Relaxed structures: Pnnm RuAs2(001) on I-42d ZnCN2(110)

2 cells of RuAs2(001) on 2 of ZnCN2(110), with [100] along [001]; the film is strained by +0.4% and −0.7% in the plane and −0.1% along its normal. The learned potential PET-MAD placed the film on the substrate, for up to three pairs of terminations. DFT then relaxed up to 6 Å on each side of the interface, with the rest of the substrate held and the rest of the film rigid, and the same atoms of each slab alone.

The interface (60 As, 24 C, 48 N, 30 Ru and 24 Zn atoms), relaxed in r2SCAN+rVV10:
186
Lattice="5.4492 0 0 0 12.2934 0 0 0 53.76" pbc="T T F"
N 3.701 1.43 7.103
N 0.976 7.576 7.103
C 4.797 1.826 7.331
C 2.072 7.973 7.331
N 0.507 2.255 7.539
N 3.232 8.402 7.539
Zn 0.602 4.112 7.919
N 4.515 5.273 7.854
Zn 3.327 10.259 7.919
N 1.791 11.42 7.854
Zn 2.042 1.153 7.978
Zn 4.766 7.299 7.978
C 3.394 4.938 8.208
C 0.67 11.084 8.208
N 2.289 4.678 8.645
N 5.013 10.825 8.645
N 2.243 1.418 10.033
N 4.968 7.565 10.033
C 3.361 1.137 10.428
C 0.636 7.284 10.428
Zn 2.045 4.971 10.628
Zn 4.769 11.118 10.628
N 4.482 0.795 10.782
N 1.757 6.941 10.782
N 0.428 3.847 10.877
N 3.153 9.993 10.877
Zn 0.665 1.841 11.121
Zn 3.389 7.987 11.121
C 4.77 4.223 11.238
C 2.046 10.37 11.238
N 3.667 4.548 11.64
N 0.943 10.694 11.64
N 0.929 1.615 13.108
N 3.653 7.761 13.108
C 2.043 1.948 13.493
C 4.768 8.095 13.493
Zn 3.406 4.331 13.626
Zn 0.681 10.477 13.626
N 3.158 2.333 13.827
N 0.433 8.48 13.827
N 1.796 5.407 13.983
N 4.52 11.553 13.983
Zn 4.768 1.258 14.184
Zn 2.043 7.404 14.184
C 0.681 5.022 14.317
C 3.406 11.168 14.317
N 5.016 4.688 14.702
N 2.291 10.835 14.702
N 5.016 1.459 16.182
N 2.291 7.606 16.182
C 0.681 1.125 16.567
C 3.406 7.272 16.567
Zn 4.768 4.889 16.699
Zn 2.043 11.036 16.699
N 1.796 0.74 16.901
N 4.52 6.887 16.901
N 3.158 3.813 17.056
N 0.433 9.96 17.056
Zn 3.406 1.816 17.258
Zn 0.681 7.963 17.258
C 2.043 4.198 17.39
C 4.768 10.345 17.39
N 0.929 4.532 17.775
N 3.653 10.679 17.775
N 3.702 1.599 19.237
N 0.968 7.712 19.232
C 4.811 1.935 19.628
C 2.078 8.047 19.625
Zn 0.679 4.325 19.775
Zn 3.402 10.439 19.764
N 0.47 2.325 19.978
N 3.186 8.435 19.971
N 4.495 5.371 20.141
N 1.815 11.546 20.136
Zn 2.086 1.248 20.327
Zn 4.81 7.368 20.321
C 0.698 11.144 20.44
C 3.376 5.022 20.489
N 5.036 10.784 20.797
N 2.255 4.732 20.895
N 2.522 1.539 22.265
N 5.209 7.613 22.268
C 3.647 1.173 22.592
C 0.86 7.297 22.689
Zn 4.728 11.018 22.776
N 4.76 0.754 22.881
Zn 2.206 4.914 22.92
N 1.949 6.925 23.135
N 3.104 9.969 23.144
Zn 1.018 1.674 23.542
Zn 3.626 7.995 23.485
C 1.96 10.226 23.5
C 5.066 4.18 23.597
N 0.803 3.747 23.697
N 3.952 4.602 23.687
N 0.804 10.378 23.874
As 1.071 0.551 25.715
As 4.633 8.248 25.689
Ru 0.107 4.354 25.882
As 1.007 6.633 25.919
Ru 0.154 10.541 25.86
As 4.683 2.085 26.104
As 1.872 9.723 27.243
As 3.809 11.346 27.25
As 1.89 3.58 27.266
As 3.797 5.222 27.293
Ru 2.828 7.443 27.317
Ru 2.82 1.316 27.355
As 1.05 0.484 28.808
Ru 0.11 4.397 28.819
As 1.023 6.656 28.82
As 4.604 8.284 28.779
Ru 0.102 10.536 28.815
As 4.654 2.135 28.862
Ru 2.845 1.316 30.297
As 1.905 3.575 30.295
As 3.762 5.211 30.301
Ru 2.822 7.461 30.293
As 1.894 9.719 30.284
As 3.764 11.347 30.29
As 1.042 0.491 31.792
As 4.629 2.131 31.79
Ru 0.106 4.389 31.792
As 1.042 6.638 31.792
As 4.629 8.277 31.79
Ru 0.106 10.536 31.792
Ru 2.834 1.314 33.286
As 1.899 3.571 33.287
As 3.765 5.211 33.286
Ru 2.834 7.461 33.286
As 1.899 9.718 33.287
As 3.765 11.358 33.286
As 1.042 0.491 34.782
As 4.629 2.131 34.781
Ru 0.106 4.389 34.782
As 1.042 6.638 34.782
As 4.629 8.277 34.781
Ru 0.106 10.536 34.782
Ru 2.834 1.314 36.276
As 1.899 3.571 36.277
As 3.765 5.211 36.276
Ru 2.834 7.461 36.276
As 1.899 9.718 36.277
As 3.765 11.358 36.276
As 1.042 0.491 37.772
As 4.629 2.131 37.771
Ru 0.106 4.389 37.772
As 1.042 6.638 37.772
As 4.629 8.277 37.771
Ru 0.106 10.536 37.772
Ru 2.834 1.314 39.266
As 1.899 3.571 39.267
As 3.765 5.211 39.266
Ru 2.834 7.461 39.266
As 1.899 9.718 39.267
As 3.765 11.358 39.266
As 1.042 0.491 40.762
As 4.629 2.131 40.761
Ru 0.106 4.389 40.763
As 1.042 6.638 40.762
As 4.629 8.277 40.761
Ru 0.106 10.536 40.763
Ru 2.835 1.313 42.26
As 1.897 3.571 42.258
As 3.769 5.205 42.258
Ru 2.835 7.46 42.26
As 1.897 9.718 42.258
As 3.769 11.352 42.258
As 1.038 0.488 43.748
As 4.634 2.136 43.747
Ru 0.109 4.388 43.727
As 1.038 6.634 43.748
As 4.634 8.283 43.747
Ru 0.109 10.535 43.727
Ru 2.838 1.315 45.221
Ru 2.838 7.461 45.221
As 1.902 3.573 45.268
As 3.767 5.204 45.268
As 1.902 9.719 45.268
As 3.767 11.35 45.268
Ru 0.108 4.387 46.566
Ru 0.108 10.534 46.566
As 1.001 0.473 46.685
As 4.667 2.155 46.686
As 1.001 6.62 46.685
As 4.667 8.302 46.686

The strained slab of Pnnm RuAs2(001) alone (60 As and 30 Ru atoms), relaxed in r2SCAN+rVV10:
90
Lattice="5.4492 0 0 0 12.2934 0 0 0 34.56" pbc="T T F"
As 1.043 0.462 6.859
As 4.696 2.168 6.859
Ru 0.145 4.388 6.925
As 1.043 6.609 6.859
As 4.696 8.314 6.859
Ru 0.145 10.535 6.925
Ru 2.869 1.315 8.323
As 1.907 3.563 8.284
As 3.833 5.214 8.284
Ru 2.869 7.461 8.323
As 1.907 9.709 8.284
As 3.833 11.361 8.284
As 1.077 0.497 9.806
As 4.662 2.132 9.807
Ru 0.145 4.388 9.826
As 1.077 6.644 9.806
As 4.662 8.279 9.807
Ru 0.145 10.535 9.826
Ru 2.869 1.314 11.298
As 1.937 3.568 11.304
As 3.8 5.207 11.302
Ru 2.869 7.461 11.298
As 1.937 9.715 11.304
As 3.8 11.354 11.302
As 1.079 0.492 12.796
As 4.665 2.131 12.794
Ru 0.143 4.389 12.796
As 1.079 6.638 12.796
As 4.665 8.278 12.794
Ru 0.143 10.536 12.796
Ru 2.871 1.315 14.289
As 1.936 3.572 14.291
As 3.801 5.211 14.289
Ru 2.871 7.461 14.289
As 1.936 9.718 14.291
As 3.801 11.358 14.289
As 1.079 0.492 15.786
As 4.665 2.131 15.784
Ru 0.143 4.389 15.786
As 1.079 6.638 15.786
As 4.665 8.278 15.784
Ru 0.143 10.536 15.786
Ru 2.871 1.315 17.279
As 1.936 3.572 17.281
As 3.801 5.211 17.279
Ru 2.871 7.461 17.279
As 1.936 9.718 17.281
As 3.801 11.358 17.279
As 1.079 0.492 18.776
As 4.665 2.131 18.774
Ru 0.143 4.389 18.776
As 1.079 6.638 18.776
As 4.665 8.278 18.774
Ru 0.143 10.536 18.776
Ru 2.871 1.315 20.269
As 1.936 3.572 20.271
As 3.801 5.211 20.269
Ru 2.871 7.461 20.269
As 1.936 9.718 20.271
As 3.801 11.358 20.269
As 1.079 0.492 21.766
As 4.665 2.131 21.764
Ru 0.143 4.389 21.766
As 1.079 6.638 21.766
As 4.665 8.278 21.764
Ru 0.143 10.536 21.766
Ru 2.872 1.313 23.264
As 1.934 3.572 23.261
As 3.806 5.205 23.261
Ru 2.872 7.46 23.264
As 1.934 9.719 23.261
As 3.806 11.352 23.261
Ru 0.146 4.388 24.731
Ru 0.146 10.535 24.731
As 1.075 0.488 24.751
As 4.671 2.137 24.75
As 1.075 6.635 24.751
As 4.671 8.284 24.75
Ru 2.875 1.315 26.224
Ru 2.875 7.462 26.224
As 1.938 3.573 26.272
As 3.804 5.204 26.272
As 1.938 9.72 26.272
As 3.804 11.351 26.272
Ru 0.144 4.387 27.57
Ru 0.144 10.534 27.57
As 1.038 0.473 27.689
As 4.704 2.155 27.69
As 1.038 6.62 27.689
As 4.704 8.302 27.69
